Relaxed surfaces of Pt2SiGe (Pmn21)

Miller indices refer to the conventional cell with roughly a = 3.7 Å, b = 5.7 Å, c = 6.1 Å. A slab's termination, or an adsorbate's site, needn't be the most stable one. Unless it was free, the lattice is the bulk crystal's, which may come from another functional.

A (101) slab (6 Ge, 12 Pt and 6 Si atoms), relaxed in r2SCAN with the first 8 atoms held:
24
Lattice="5.7328 0 0 0 7.0458 0 0 0 22.5421" pbc="T T F"
Ge 2.493 2.841 10.228
Ge 3.239 6.364 10.228
Pt 1.393 0.748 11.092
Pt 4.339 4.271 11.092
Pt 4.385 1.331 11.444
Pt 1.347 4.854 11.444
Si 0.384 2.77 12.314
Si 5.349 6.293 12.314
Ge 3.254 1.002 7.088
Ge 2.479 4.525 7.088
Pt 1.398 2.426 8.137
Pt 4.334 5.949 8.137
Pt 4.291 3.061 8.338
Pt 1.441 6.584 8.338
Si 5.352 0.991 9.053
Si 0.381 4.514 9.053
Ge 2.509 1.047 13.434
Ge 3.224 4.57 13.434
Pt 4.391 2.493 14.271
Pt 1.342 6.016 14.271
Pt 1.385 3.129 14.419
Pt 4.348 6.652 14.419
Si 0.401 1.037 15.281
Si 5.331 4.56 15.281

A (101) slab (6 Ge, 12 Pt and 6 Si atoms), relaxed in r2SCAN with the first 14 atoms held:
24
Lattice="5.7328 0 0 0 7.0458 0 0 0 22.5421" pbc="T T F"
Ge 3.254 1.002 5.838
Ge 2.479 4.525 5.838
Pt 1.398 2.426 6.887
Pt 4.334 5.949 6.887
Pt 4.291 3.061 7.088
Pt 1.441 6.584 7.088
Si 5.352 0.991 7.803
Si 0.381 4.514 7.803
Ge 2.493 2.841 8.978
Ge 3.239 6.364 8.978
Pt 1.393 0.748 9.842
Pt 4.339 4.271 9.842
Pt 4.385 1.331 10.194
Pt 1.347 4.854 10.194
Si 0.323 2.807 10.996
Si 5.41 6.33 10.996
Ge 2.503 1.078 12.172
Ge 3.23 4.601 12.172
Pt 4.386 2.521 13.001
Pt 1.347 6.044 13.001
Pt 1.371 3.16 13.105
Pt 4.361 6.683 13.105
Si 0.397 1.072 13.994
Si 5.336 4.595 13.994

A (101) slab with H added as an adsorbate (6 Ge, 1 H, 12 Pt and 6 Si atoms), relaxed in r2SCAN with the first 14 atoms held:
25
Lattice="5.7328 0 0 0 7.0458 0 0 0 22.5421" pbc="T T F"
Ge 3.254 1.002 5.838
Ge 2.479 4.525 5.838
Pt 1.398 2.426 6.887
Pt 4.334 5.949 6.887
Pt 4.291 3.061 7.088
Pt 1.441 6.584 7.088
Si 5.352 0.991 7.803
Si 0.381 4.514 7.803
Ge 2.493 2.841 8.978
Ge 3.239 6.364 8.978
Pt 1.393 0.748 9.842
Pt 4.339 4.271 9.842
Pt 4.385 1.331 10.194
Pt 1.347 4.854 10.194
Si 0.326 2.805 10.995
Si 5.404 6.323 10.965
Ge 2.458 1.069 12.171
Ge 3.204 4.601 12.191
Pt 4.363 2.524 12.964
Pt 1.357 3.145 13.134
Pt 1.339 6.046 13.086
Pt 4.349 6.688 13.056
Si 0.372 1.077 13.957
Si 5.316 4.588 13.993
H 4.953 4.603 15.433

A (101) slab with H added as an adsorbate (6 Ge, 1 H, 12 Pt and 6 Si atoms), relaxed in r2SCAN with the first 14 atoms held:
25
Lattice="5.7328 0 0 0 7.0458 0 0 0 22.5421" pbc="T T F"
Si 0.401 1.037 6.011
Si 5.331 4.56 6.011
Pt 1.385 3.129 6.873
Pt 4.348 6.652 6.873
Pt 4.391 2.493 7.021
Pt 1.342 6.016 7.021
Ge 2.509 1.047 7.858
Ge 3.224 4.57 7.858
Si 0.384 2.77 8.978
Si 5.349 6.293 8.978
Pt 4.385 1.331 9.848
Pt 1.347 4.854 9.848
Pt 1.393 0.748 10.2
Pt 4.339 4.271 10.2
Ge 2.556 2.799 10.984
Ge 3.182 6.336 10.988
Si 5.281 0.98 12.224
Si 0.334 4.49 12.223
Pt 1.389 6.567 12.915
Pt 4.258 3.042 12.995
Pt 1.373 2.403 13.069
Pt 4.297 5.955 13.111
Ge 2.455 4.522 14.058
Ge 3.192 0.972 14.194
H 2.088 4.5 15.545

A (101) slab with CO added as an adsorbate (1 C, 6 Ge, 1 O, 12 Pt and 6 Si atoms), relaxed in r2SCAN with the first 14 atoms held:
26
Lattice="5.7328 0 0 0 7.0458 0 0 0 22.5421" pbc="T T F"
Ge 3.254 1.002 5.838
Ge 2.479 4.525 5.838
Pt 1.398 2.426 6.887
Pt 4.334 5.949 6.887
Pt 4.291 3.061 7.088
Pt 1.441 6.584 7.088
Si 5.352 0.991 7.803
Si 0.381 4.514 7.803
Ge 2.493 2.841 8.978
Ge 3.239 6.364 8.978
Pt 1.393 0.748 9.842
Pt 4.339 4.271 9.842
Pt 4.385 1.331 10.194
Pt 1.347 4.854 10.194
Si 0.326 2.809 10.981
Si 5.39 6.316 10.979
Ge 2.548 1.055 12.141
Ge 3.279 4.565 12.175
Pt 4.395 2.505 13.045
Pt 1.388 6.013 12.982
Pt 1.397 3.141 13.103
Pt 4.368 6.631 13.123
Si 0.416 1.031 13.851
Si 5.375 4.573 14.013
C 0.762 0.958 15.654
O 1.001 0.904 16.77

A (101) slab with CO added as an adsorbate (1 C, 6 Ge, 1 O, 12 Pt and 6 Si atoms), relaxed in r2SCAN with the first 14 atoms held:
26
Lattice="5.7328 0 0 0 7.0458 0 0 0 22.5421" pbc="T T F"
Si 0.401 1.037 6.011
Si 5.331 4.56 6.011
Pt 1.385 3.129 6.873
Pt 4.348 6.652 6.873
Pt 4.391 2.493 7.021
Pt 1.342 6.016 7.021
Ge 2.509 1.047 7.858
Ge 3.224 4.57 7.858
Si 0.384 2.77 8.978
Si 5.349 6.293 8.978
Pt 4.385 1.331 9.848
Pt 1.347 4.854 9.848
Pt 1.393 0.748 10.2
Pt 4.339 4.271 10.2
Ge 2.517 2.816 10.974
Ge 3.197 6.337 11.108
Si 0.281 4.533 12.145
Si 5.229 0.992 12.221
Pt 4.18 3.076 12.893
Pt 1.353 6.608 12.887
Pt 1.266 2.446 13.031
Pt 4.242 5.977 13.388
Ge 2.187 4.524 14.185
Ge 3.065 1.188 14.258
C 4.853 5.805 15.205
O 5.165 5.739 16.299

A (101) slab with CO added as an adsorbate (1 C, 6 Ge, 1 O, 12 Pt and 6 Si atoms), relaxed in r2SCAN with the first 14 atoms held:
26
Lattice="5.7328 0 0 0 7.0458 0 0 0 22.5421" pbc="T T F"
Ge 3.254 1.002 5.838
Ge 2.479 4.525 5.838
Pt 1.398 2.426 6.887
Pt 4.334 5.949 6.887
Pt 4.291 3.061 7.088
Pt 1.441 6.584 7.088
Si 5.352 0.991 7.803
Si 0.381 4.514 7.803
Ge 2.493 2.841 8.978
Ge 3.239 6.364 8.978
Pt 1.393 0.748 9.842
Pt 4.339 4.271 9.842
Pt 4.385 1.331 10.194
Pt 1.347 4.854 10.194
Si 0.361 2.796 10.974
Si 5.409 6.334 11.1
Ge 2.605 1.047 12.119
Ge 3.334 4.614 12.178
Pt 4.513 2.497 12.932
Pt 1.367 6.014 12.919
Pt 1.519 3.141 13.045
Pt 4.403 6.646 13.433
Si 0.612 1.08 14.004
Si 5.504 4.436 14.061
C 3.685 6.794 15.231
O 3.334 6.851 16.311

A (111) slab (6 Ge, 12 Pt and 6 Si atoms), relaxed in r2SCAN with the first 8 atoms held:
24
Lattice="6.7925 0 0 1.954 6.7694 0 0 0 21.6207" pbc="T T F"
Pt 3.662 5.349 9.849
Pt 2.724 2.56 10.18
Ge 6.943 2.913 10.947
Pt 5.037 1.286 11.181
Ge 8.549 6.116 11.304
Si 2.56 0.438 11.404
Pt 5.976 5.288 11.468
Si 4.185 3.636 11.771
Pt 5.548 6.617 7.619
Pt 4.509 3.741 7.799
Ge 1.406 0.607 7.854
Ge 2.077 4.17 7.985
Pt 6.976 2.581 8.554
Si 4.568 1.63 8.696
Pt 8.055 6.451 8.789
Si 6.201 4.87 9.045
Pt 1.516 4.034 12.787
Pt 0.657 1.261 12.94
Pt 3.052 0.032 13.795
Ge 5.072 1.614 13.828
Si 2.663 5.891 13.952
Pt 4.118 4.013 14.06
Ge 6.445 4.871 14.31
Si 2.405 2.292 14.36

A (111) slab (6 Ge, 12 Pt and 6 Si atoms), relaxed in r2SCAN with the first 11 atoms held:
24
Lattice="6.7925 0 0 1.954 6.7694 0 0 0 21.6207" pbc="T T F"
Pt 5.548 6.617 6.369
Pt 4.509 3.741 6.549
Ge 1.406 0.607 6.604
Ge 2.077 4.17 6.735
Pt 6.976 2.581 7.304
Si 4.568 1.63 7.446
Pt 8.055 6.451 7.539
Si 6.201 4.87 7.795
Pt 3.662 5.349 8.599
Pt 2.724 2.56 8.93
Ge 6.943 2.913 9.697
Pt 5.048 1.275 9.865
Ge 8.533 6.057 10.024
Si 2.546 0.447 10.062
Pt 6.006 5.266 10.133
Si 4.242 3.608 10.364
Pt 1.454 4.024 11.582
Pt 0.642 1.24 11.659
Ge 5.056 1.567 12.517
Pt 5 6.752 12.466
Si 2.692 5.856 12.587
Pt 4.108 3.954 12.678
Si 2.408 2.246 13.059
Ge 6.391 4.809 13.074

A (111) slab (6 Ge, 12 Pt and 6 Si atoms), relaxed in r2SCAN with the first 14 atoms held:
24
Lattice="6.7925 0 0 1.954 6.7694 0 0 0 21.6207" pbc="T T F"
Si 2.405 2.292 6.011
Ge 6.445 4.871 6.061
Pt 4.118 4.013 6.311
Si 2.663 5.891 6.419
Ge 5.072 1.614 6.543
Pt 3.052 0.032 6.576
Pt 0.657 1.261 7.431
Pt 1.516 4.034 7.584
Si 4.185 3.636 8.599
Pt 5.976 5.288 8.903
Si 2.56 0.438 8.966
Ge 8.549 6.116 9.067
Pt 5.037 1.286 9.19
Ge 6.943 2.913 9.423
Pt 2.708 2.534 10.126
Pt 3.636 5.434 10.389
Si 6.234 4.877 11.313
Pt 8.058 6.475 11.584
Si 4.539 1.651 11.667
Pt 6.956 2.585 11.818
Ge 2.043 4.186 12.374
Ge 1.388 0.625 12.545
Pt 4.468 3.798 12.477
Pt 5.53 6.619 12.72

A (111) slab with H added as an adsorbate (6 Ge, 1 H, 12 Pt and 6 Si atoms), relaxed in r2SCAN with the first 11 atoms held:
25
Lattice="6.7925 0 0 1.954 6.7694 0 0 0 21.6207" pbc="T T F"
Pt 5.548 6.617 6.369
Pt 4.509 3.741 6.549
Ge 1.406 0.607 6.604
Ge 2.077 4.17 6.735
Pt 6.976 2.581 7.304
Si 4.568 1.63 7.446
Pt 8.055 6.451 7.539
Si 6.201 4.87 7.795
Pt 3.662 5.349 8.599
Pt 2.724 2.56 8.93
Ge 6.943 2.913 9.697
Pt 5.039 1.276 9.88
Si 2.533 0.442 10.047
Ge 8.531 6.058 10.037
Pt 6.018 5.259 10.139
Si 4.254 3.612 10.332
Pt 1.439 4.038 11.619
Pt 0.6 1.245 11.669
Pt 3.036 0.002 12.43
Ge 5.018 1.595 12.541
Pt 4.121 3.976 12.629
Si 2.692 5.864 12.569
Si 2.363 2.266 13.055
Ge 6.388 4.834 13.108
H 2.102 2.356 14.519

A (111) slab with H added as an adsorbate (6 Ge, 1 H, 12 Pt and 6 Si atoms), relaxed in r2SCAN with the first 14 atoms held:
25
Lattice="6.7925 0 0 1.954 6.7694 0 0 0 21.6207" pbc="T T F"
Si 2.405 2.292 6.011
Ge 6.445 4.871 6.061
Pt 4.118 4.013 6.311
Si 2.663 5.891 6.419
Ge 5.072 1.614 6.543
Pt 3.052 0.032 6.576
Pt 0.657 1.261 7.431
Pt 1.516 4.034 7.584
Si 4.185 3.636 8.599
Pt 5.976 5.288 8.903
Si 2.56 0.438 8.966
Ge 8.549 6.116 9.067
Pt 5.037 1.286 9.19
Ge 6.943 2.913 9.423
Pt 2.732 2.531 10.164
Pt 3.641 5.368 10.384
Si 6.096 4.857 11.313
Pt 7.994 6.453 11.578
Si 4.498 1.62 11.711
Pt 6.897 2.565 11.806
Ge 1.996 4.174 12.297
Ge 1.314 0.593 12.565
Pt 4.347 3.749 12.58
Pt 5.46 6.593 12.745
H 4.59 3.312 14.085

A (111) slab with CO added as an adsorbate (1 C, 6 Ge, 1 O, 12 Pt and 6 Si atoms), relaxed in r2SCAN with the first 14 atoms held:
26
Lattice="6.7925 0 0 1.954 6.7694 0 0 0 21.6207" pbc="T T F"
Si 2.405 2.292 6.011
Ge 6.445 4.871 6.061
Pt 4.118 4.013 6.311
Si 2.663 5.891 6.419
Ge 5.072 1.614 6.543
Pt 3.052 0.032 6.576
Pt 0.657 1.261 7.431
Pt 1.516 4.034 7.584
Si 4.185 3.636 8.599
Pt 5.976 5.288 8.903
Si 2.56 0.438 8.966
Ge 8.549 6.116 9.067
Pt 5.037 1.286 9.19
Ge 6.943 2.913 9.423
Pt 2.736 2.544 10.17
Pt 3.641 5.354 10.422
Si 6.1 4.89 11.303
Pt 7.986 6.497 11.58
Si 4.479 1.654 11.69
Pt 6.84 2.59 11.818
Ge 1.942 4.202 12.211
Ge 1.273 0.657 12.623
Pt 4.327 3.837 12.685
Pt 5.415 6.632 12.7
C 4.414 3.403 14.518
O 4.501 3.16 15.63

A (111) slab with CO added as an adsorbate (1 C, 6 Ge, 1 O, 12 Pt and 6 Si atoms), relaxed in r2SCAN with the first 11 atoms held:
26
Lattice="6.7925 0 0 1.954 6.7694 0 0 0 21.6207" pbc="T T F"
Pt 5.548 6.617 6.369
Pt 4.509 3.741 6.549
Ge 1.406 0.607 6.604
Ge 2.077 4.17 6.735
Pt 6.976 2.581 7.304
Si 4.568 1.63 7.446
Pt 8.055 6.451 7.539
Si 6.201 4.87 7.795
Pt 3.662 5.349 8.599
Pt 2.724 2.56 8.93
Ge 6.943 2.913 9.697
Pt 5.052 1.273 9.855
Ge 1.755 6.068 10.039
Si 2.544 0.444 10.064
Pt 6 5.262 10.14
Si 4.225 3.607 10.384
Pt 1.541 4.008 11.505
Pt 0.641 1.203 11.644
Pt 3.041 0.001 12.476
Ge 5.064 1.589 12.498
Pt 4.157 3.973 12.703
Si 2.654 5.848 12.758
Si 2.425 2.266 13.025
Ge 6.484 4.867 13.041
C 8.206 5.819 14.285
O 8.177 6.054 15.426
